Relaxed structures: P-1 HfZrO4(001) [baddeleyite (001)] on P-31m CaSb2O6(10-12)

2 cells of HfZrO4(001) on 1 of CaSb2O6(10-12), with [010] along [1-210]; the film is strained by +1.4% and +1.1% in the plane and −1.2% along its normal. The learned potential PET-MAD placed the film on the substrate, for up to three pairs of terminations. DFT then relaxed up to 6 Å on each side of the interface, with the rest of the substrate held and the rest of the film rigid, and the same atoms of each slab alone.

The interface (9 Ca, 16 Hf, 118 O, 18 Sb and 16 Zr atoms), relaxed in r2SCAN+rVV10:
177
Lattice="5.2529 0 0 0 10.3765 0 0 0 53.76" pbc="T T F"
O 0.465 4.649 6.634
O 4.795 1.276 6.802
Sb 0.31 2.856 7.405
O 3.603 6.506 7.41
Ca 5.187 9.666 7.825
O 1.991 2.406 8.012
O 0.934 7.487 7.961
Sb 5.198 5.731 8.248
O 4.58 3.854 8.784
O 3.241 9.002 8.822
Sb 2.6 7.085 9.001
O 1.619 5.382 9.299
O 0.94 0.024 9.726
Ca 2.639 3.29 9.925
O 4.266 6.444 9.909
O 3.605 1.064 10.288
Sb 2.615 9.729 10.582
O 1.91 7.878 10.725
O 0.698 2.525 11.121
Sb 5.244 0.677 11.349
O 4.281 9.319 11.601
O 3.606 4.025 11.923
Ca 5.237 7.164 11.998
O 1.66 0.017 12.218
O 0.966 5.055 12.492
Sb 0 3.338 12.795
O 4.559 1.484 13.022
O 3.32 6.522 13.296
Sb 2.626 4.668 13.524
O 1.66 2.952 13.827
O 0.966 7.99 14.101
Ca 2.626 0.809 14.253
O 4.287 4.005 14.405
O 3.593 9.044 14.679
Sb 2.626 7.327 14.982
O 1.933 5.473 15.21
O 0.694 0.135 15.483
Sb 0 8.657 15.711
O 4.287 6.94 16.015
O 3.593 1.602 16.288
Ca 0 4.798 16.44
O 1.66 7.994 16.593
O 0.966 2.656 16.866
Sb 0 0.939 17.169
O 4.559 9.462 17.397
O 3.32 4.123 17.671
Sb 2.626 2.269 17.899
O 1.66 0.552 18.202
O 0.966 5.591 18.476
Ca 2.626 8.787 18.628
O 4.287 1.606 18.78
O 3.593 6.645 19.054
Sb 2.626 4.928 19.357
O 1.933 3.074 19.584
O 0.694 8.112 19.858
Sb 0 6.258 20.086
O 4.287 4.541 20.389
O 3.583 9.592 20.65
Ca 5.241 2.409 20.815
O 1.66 5.594 20.965
O 0.952 0.265 21.224
Sb 5.243 8.925 21.526
O 4.561 7.071 21.766
O 3.285 1.745 22.051
Sb 2.607 10.246 22.258
O 1.641 8.534 22.56
O 0.906 3.218 22.893
Ca 2.675 6.431 23.043
O 4.267 9.586 23.132
O 3.521 4.267 23.529
Sb 2.561 2.517 23.738
O 1.903 0.651 23.933
O 0.766 5.685 24.203
Sb 5.187 3.863 24.517
O 4.178 2.163 24.795
Ca 5.163 0.086 25.136
O 3.535 7.046 25.063
O 1.49 2.945 25.36
Sb 0.009 6.768 25.645
O 0.916 8.473 25.712
O 4.929 4.65 26.297
O 3.205 9.739 26.838
O 2.425 4.728 27.032
O 0.386 1.211 27.229
O 0.287 6.768 27.539
Zr 1.439 3.159 27.616
Zr 1.75 8.571 27.689
Hf 4.145 0.421 28.249
Hf 3.923 5.379 28.157
O 2.964 2.079 28.414
O 2.976 7.207 28.434
O 5.227 3.87 28.988
O 0.109 9.172 29.024
O 2.641 9.594 29.419
O 2.586 4.384 29.5
O 4.821 1.128 30.119
O 4.742 6.216 30.065
Hf 3.723 7.981 30.322
Hf 3.683 2.839 30.375
Zr 1.054 5.096 30.736
Zr 1.094 10.254 30.751
O 2.186 1.619 31.025
O 2.166 6.83 31.013
O 5.197 3.497 31.703
O 5.2 8.661 31.695
O 2.672 3.933 31.993
O 2.68 9.128 31.958
O 0.464 0.597 32.689
O 0.464 5.785 32.689
Zr 1.542 2.351 32.928
Zr 1.542 7.54 32.928
Hf 4.157 4.608 33.354
Hf 4.157 9.796 33.354
O 3.109 1.179 33.593
O 3.109 6.367 33.593
O 0.035 3.039 34.326
O 0.035 8.227 34.326
O 2.602 3.497 34.529
O 2.602 8.685 34.529
O 4.784 0.171 35.258
O 4.784 5.36 35.258
Hf 3.732 1.929 35.501
Hf 3.732 7.117 35.501
Zr 1.095 4.183 35.928
Zr 1.095 9.371 35.928
O 2.173 0.75 36.163
O 2.173 5.938 36.163
O 5.212 2.601 36.903
O 5.212 7.789 36.903
O 2.684 3.059 37.11
O 2.684 8.248 37.11
O 0.475 4.911 37.848
O 0.475 10.099 37.848
Zr 1.553 1.477 38.086
Zr 1.553 6.665 38.086
Hf 4.168 3.734 38.513
Hf 4.168 8.922 38.513
O 3.12 0.305 38.751
O 3.12 5.493 38.751
O 0.046 2.165 39.484
O 0.046 7.353 39.484
O 2.614 2.622 39.688
O 2.614 7.811 39.688
O 4.795 4.485 40.416
O 4.795 9.674 40.416
Hf 3.743 1.055 40.66
Hf 3.743 6.243 40.66
Zr 1.107 3.309 41.086
Zr 1.107 8.497 41.086
O 2.185 5.064 41.322
O 2.185 10.252 41.322
O 5.211 1.734 42.03
O 5.211 6.923 42.03
O 2.687 2.173 42.341
O 2.687 7.361 42.341
O 0.445 4.055 42.962
O 0.445 9.243 42.962
Zr 1.583 0.567 43.288
Zr 1.583 5.755 43.288
Hf 4.207 2.844 43.667
Hf 4.207 8.032 43.667
O 3.082 4.568 44.004
O 3.082 9.757 44.004
O 0.112 1.352 44.561
O 0.112 6.541 44.561
O 2.671 1.699 45.078
O 2.671 6.888 45.078
O 4.99 3.736 45.5
O 4.99 8.925 45.5
Hf 3.788 0.099 45.952
Hf 3.788 5.287 45.952
Zr 1.091 2.506 46.224
Zr 1.091 7.695 46.224
O 2.369 4.112 46.745
O 2.369 9.3 46.745
O 5.057 1.249 47.109
O 5.057 6.437 47.109

The strained slab of P-1 HfZrO4(001) [baddeleyite (001)] alone (16 Hf, 64 O and 16 Zr atoms), relaxed in r2SCAN+rVV10:
96
Lattice="5.2529 0 0 0 10.3765 0 0 0 33.6" pbc="T T F"
O 2.853 4.419 6.702
O 2.853 9.607 6.702
O 0.286 1.536 7.091
O 0.286 6.725 7.091
Zr 1.565 3.17 7.582
Zr 1.565 8.358 7.582
Hf 4.112 0.378 7.868
Hf 4.112 5.566 7.867
O 2.911 1.932 8.3
O 2.911 7.12 8.3
O 5.228 3.962 8.74
O 5.229 9.15 8.74
O 2.529 4.306 9.243
O 2.529 9.495 9.243
O 4.797 1.085 9.822
O 4.797 6.273 9.822
Hf 3.689 2.816 10.143
Hf 3.689 8.004 10.143
Zr 1.062 5.093 10.524
Zr 1.062 10.282 10.524
O 2.188 1.611 10.838
O 2.189 6.799 10.838
O 5.207 3.485 11.468
O 5.207 8.673 11.468
O 2.684 3.933 11.772
O 2.684 9.121 11.772
O 0.458 0.599 12.483
O 0.458 5.787 12.483
Zr 1.536 2.353 12.721
Zr 1.536 7.542 12.721
Hf 4.151 4.61 13.148
Hf 4.151 9.799 13.148
O 3.103 1.181 13.386
O 3.103 6.37 13.386
O 0.029 3.041 14.119
O 0.029 8.229 14.119
O 2.596 3.499 14.323
O 2.596 8.687 14.323
O 4.778 0.173 15.052
O 4.778 5.362 15.052
Hf 3.726 1.931 15.295
Hf 3.726 7.119 15.295
Zr 1.089 4.185 15.722
Zr 1.089 9.373 15.722
O 2.167 0.752 15.957
O 2.167 5.94 15.957
O 5.207 2.603 16.697
O 5.207 7.791 16.697
O 2.678 3.061 16.904
O 2.678 8.25 16.904
O 0.47 4.913 17.642
O 0.47 10.101 17.642
Zr 1.547 1.479 17.88
Zr 1.547 6.667 17.88
Hf 4.162 3.736 18.306
Hf 4.162 8.924 18.306
O 3.114 0.307 18.545
O 3.114 5.495 18.545
O 0.04 2.167 19.278
O 0.04 7.355 19.278
O 2.608 2.624 19.481
O 2.608 7.813 19.481
O 4.789 4.487 20.21
O 4.789 9.676 20.21
Hf 3.737 1.057 20.453
Hf 3.737 6.245 20.453
Zr 1.101 3.311 20.88
Zr 1.101 8.499 20.88
O 2.179 5.066 21.116
O 2.179 10.254 21.116
O 5.205 1.736 21.824
O 5.205 6.925 21.824
O 2.681 2.175 22.135
O 2.681 7.363 22.135
O 0.439 4.057 22.756
O 0.439 9.245 22.756
Zr 1.577 0.569 23.082
Zr 1.577 5.757 23.082
Hf 4.201 2.846 23.46
Hf 4.201 8.034 23.46
O 3.076 4.57 23.798
O 3.076 9.759 23.798
O 0.106 1.354 24.355
O 0.106 6.543 24.355
O 2.665 1.701 24.872
O 2.665 6.89 24.872
O 4.984 3.738 25.294
O 4.984 8.927 25.294
Hf 3.782 0.101 25.746
Hf 3.782 5.289 25.746
Zr 1.085 2.509 26.018
Zr 1.085 7.697 26.018
O 2.364 4.114 26.539
O 2.364 9.302 26.539
O 5.051 1.251 26.903
O 5.051 6.439 26.903

The interface (9 Ca, 16 Hf, 118 O, 18 Sb and 16 Zr atoms), relaxed in r2SCAN+rVV10:
177
Lattice="5.2529 0 0 0 10.3765 0 0 0 53.76" pbc="T T F"
O 0.465 4.649 6.631
O 4.795 1.276 6.799
Sb 0.31 2.856 7.402
O 3.603 6.506 7.408
Ca 5.187 9.666 7.822
O 1.991 2.406 8.009
O 0.934 7.487 7.958
Sb 5.198 5.731 8.245
O 4.58 3.854 8.782
O 3.241 9.002 8.819
Sb 2.6 7.085 8.998
O 1.619 5.382 9.296
O 0.94 0.024 9.723
Ca 2.639 3.29 9.922
O 4.266 6.444 9.907
O 3.605 1.064 10.286
Sb 2.615 9.729 10.579
O 1.91 7.878 10.722
O 0.698 2.525 11.118
Sb 5.244 0.677 11.346
O 4.281 9.319 11.599
O 3.606 4.025 11.92
Ca 5.237 7.164 11.995
O 1.66 0.017 12.215
O 0.966 5.055 12.489
Sb 0 3.338 12.792
O 4.559 1.484 13.02
O 3.32 6.522 13.293
Sb 2.626 4.668 13.521
O 1.66 2.952 13.825
O 0.966 7.99 14.098
Ca 2.626 0.809 14.25
O 4.287 4.005 14.402
O 3.593 9.044 14.676
Sb 2.626 7.327 14.979
O 1.933 5.473 15.207
O 0.694 0.135 15.481
Sb 0 8.657 15.709
O 4.287 6.94 16.012
O 3.593 1.602 16.286
Ca 0 4.798 16.438
O 1.66 7.994 16.59
O 0.966 2.656 16.863
Sb 0 0.939 17.167
O 4.559 9.462 17.395
O 3.32 4.123 17.668
Sb 2.626 2.269 17.896
O 1.66 0.552 18.199
O 0.966 5.591 18.473
Ca 2.626 8.787 18.625
O 4.287 1.606 18.777
O 3.593 6.645 19.051
Sb 2.626 4.928 19.354
O 1.933 3.074 19.582
O 0.694 8.112 19.856
Sb 0 6.258 20.083
O 4.287 4.541 20.387
O 3.59 9.586 20.645
Ca 5.244 2.406 20.81
O 1.66 5.593 20.962
O 0.958 0.261 21.218
Sb 5.249 8.921 21.526
O 4.565 7.069 21.766
O 3.286 1.743 22.041
Sb 2.616 10.244 22.248
O 1.649 8.532 22.558
O 0.911 3.215 22.887
Ca 2.673 6.421 23.04
O 4.277 9.591 23.129
O 3.524 4.259 23.523
Sb 2.564 2.513 23.733
O 1.91 0.647 23.919
O 0.768 5.676 24.21
Sb 5.189 3.852 24.511
O 4.184 2.148 24.771
Ca 5.218 0.1 25.115
O 3.526 7.004 25.063
O 1.483 2.92 25.359
Sb 0 6.75 25.653
O 0.878 8.467 25.736
O 4.922 4.613 26.296
O 3.084 9.725 26.845
O 2.373 4.722 27.009
O 0.304 1.277 27.216
O 0.259 6.764 27.549
Hf 1.345 3.161 27.61
Hf 1.661 8.551 27.725
Zr 3.841 5.36 28.135
Zr 4.056 0.421 28.211
O 2.853 2.079 28.395
O 2.909 7.204 28.426
O 5.167 3.844 28.983
O 0.052 9.173 29.004
O 2.537 9.579 29.422
O 2.472 4.367 29.489
O 4.723 1.089 30.122
O 4.659 6.176 30.08
Zr 3.628 7.942 30.33
Zr 3.582 2.809 30.372
Hf 0.968 5.068 30.742
Hf 1.004 10.236 30.747
O 2.072 1.596 31.025
O 2.056 6.8 31.014
O 5.122 3.48 31.701
O 5.131 8.65 31.688
O 2.549 3.918 31.987
O 2.56 9.107 31.956
O 0.372 0.596 32.675
O 0.372 5.785 32.675
Hf 1.423 2.354 32.918
Hf 1.423 7.542 32.918
Zr 4.06 4.608 33.345
Zr 4.06 9.796 33.345
O 2.982 1.175 33.58
O 2.982 6.363 33.58
O 5.196 3.026 34.32
O 5.196 8.214 34.32
O 2.471 3.484 34.527
O 2.471 8.673 34.527
O 4.68 0.147 35.265
O 4.68 5.335 35.265
Zr 3.603 1.902 35.503
Zr 3.603 7.09 35.503
Hf 0.987 4.159 35.93
Hf 0.987 9.347 35.93
O 2.035 0.73 36.168
O 2.035 5.918 36.168
O 5.109 2.59 36.901
O 5.109 7.778 36.901
O 2.542 3.047 37.105
O 2.542 8.236 37.105
O 0.36 4.91 37.833
O 0.36 10.099 37.833
Hf 1.412 1.479 38.076
Hf 1.412 6.668 38.076
Zr 4.049 3.734 38.503
Zr 4.049 8.922 38.503
O 2.971 0.3 38.739
O 2.971 5.489 38.739
O 5.184 2.152 39.479
O 5.184 7.34 39.479
O 2.46 2.61 39.685
O 2.46 7.798 39.685
O 4.668 4.461 40.423
O 4.668 9.649 40.423
Zr 3.591 1.028 40.661
Zr 3.591 6.216 40.661
Hf 0.976 3.285 41.088
Hf 0.976 8.473 41.088
O 2.024 5.044 41.326
O 2.024 10.232 41.326
O 5.076 1.733 42.022
O 5.076 6.921 42.022
O 2.503 2.167 42.339
O 2.503 7.355 42.339
O 0.295 4.069 42.947
O 0.295 9.257 42.947
Hf 1.414 0.577 43.278
Hf 1.414 5.765 43.278
Zr 4.048 2.873 43.655
Zr 4.048 8.061 43.655
O 2.893 4.575 44.008
O 2.893 9.764 44.008
O 5.217 1.374 44.547
O 5.217 6.563 44.547
O 2.474 1.678 45.088
O 2.474 6.866 45.088
O 4.835 3.749 45.497
O 4.835 8.937 45.497
Zr 3.596 0.08 45.999
Zr 3.596 5.268 45.999
Hf 0.912 2.491 46.196
Hf 0.912 7.679 46.196
O 2.191 4.05 46.766
O 2.191 9.238 46.766
O 4.908 1.241 47.112
O 4.908 6.429 47.112

The strained slab of P-1 HfZrO4(001) [baddeleyite (001)] alone (16 Hf, 64 O and 16 Zr atoms), relaxed in r2SCAN+rVV10:
96
Lattice="5.2529 0 0 0 10.3765 0 0 0 33.6" pbc="T T F"
O 2.75 4.371 6.69
O 2.75 9.559 6.691
O 0.218 1.543 7.075
O 0.218 6.731 7.075
Hf 1.496 3.135 7.612
Hf 1.496 8.323 7.612
Zr 4.05 0.341 7.818
Zr 4.05 5.529 7.818
O 2.825 1.877 8.296
O 2.825 7.066 8.296
O 5.17 3.924 8.73
O 5.17 9.113 8.73
O 2.427 4.244 9.246
O 2.427 9.432 9.246
O 4.736 1.025 9.815
O 4.736 6.213 9.815
Zr 3.606 2.743 10.147
Zr 3.606 7.932 10.147
Hf 0.982 5.038 10.529
Hf 0.982 10.226 10.529
O 2.094 1.546 10.845
O 2.094 6.734 10.845
O 5.146 3.44 11.467
O 5.146 8.628 11.467
O 2.573 3.88 11.773
O 2.573 9.068 11.773
O 0.372 0.567 12.472
O 0.372 5.755 12.472
Hf 1.424 2.325 12.715
Hf 1.424 7.513 12.715
Zr 4.061 4.579 13.142
Zr 4.061 9.767 13.142
O 2.983 1.145 13.377
O 2.983 6.334 13.377
O 5.197 2.997 14.117
O 5.197 8.185 14.117
O 2.472 3.455 14.324
O 2.472 8.643 14.324
O 4.681 0.118 15.062
O 4.681 5.306 15.062
Zr 3.603 1.873 15.3
Zr 3.603 7.061 15.3
Hf 0.988 4.13 15.727
Hf 0.988 9.318 15.727
O 2.036 0.701 15.965
O 2.036 5.889 15.965
O 5.11 2.56 16.698
O 5.11 7.749 16.698
O 2.543 3.018 16.902
O 2.543 8.206 16.902
O 0.361 4.881 17.63
O 0.361 10.069 17.63
Hf 1.413 1.45 17.874
Hf 1.413 6.638 17.874
Zr 4.05 3.704 18.3
Zr 4.05 8.893 18.3
O 2.971 0.271 18.536
O 2.971 5.459 18.536
O 5.185 2.122 19.276
O 5.185 7.311 19.276
O 2.461 2.581 19.482
O 2.461 7.769 19.482
O 4.669 4.432 20.22
O 4.669 9.62 20.22
Zr 3.592 0.998 20.458
Zr 3.592 6.186 20.458
Hf 0.977 3.255 20.885
Hf 0.977 8.444 20.885
O 2.025 5.015 21.123
O 2.025 10.203 21.123
O 5.077 1.704 21.819
O 5.077 6.892 21.819
O 2.504 2.138 22.136
O 2.504 7.326 22.136
O 0.296 4.04 22.744
O 0.296 9.228 22.744
Hf 1.415 0.548 23.076
Hf 1.415 5.736 23.076
Zr 4.049 2.843 23.452
Zr 4.049 8.031 23.452
O 2.894 4.546 23.805
O 2.894 9.734 23.805
O 5.218 1.345 24.344
O 5.218 6.533 24.344
O 2.475 1.649 24.885
O 2.475 6.837 24.885
O 4.835 3.72 25.294
O 4.835 8.908 25.294
Zr 3.597 0.05 25.796
Zr 3.597 5.239 25.796
Hf 0.913 2.462 25.994
Hf 0.913 7.65 25.994
O 2.192 4.021 26.563
O 2.192 9.209 26.563
O 4.908 1.211 26.91
O 4.908 6.4 26.91
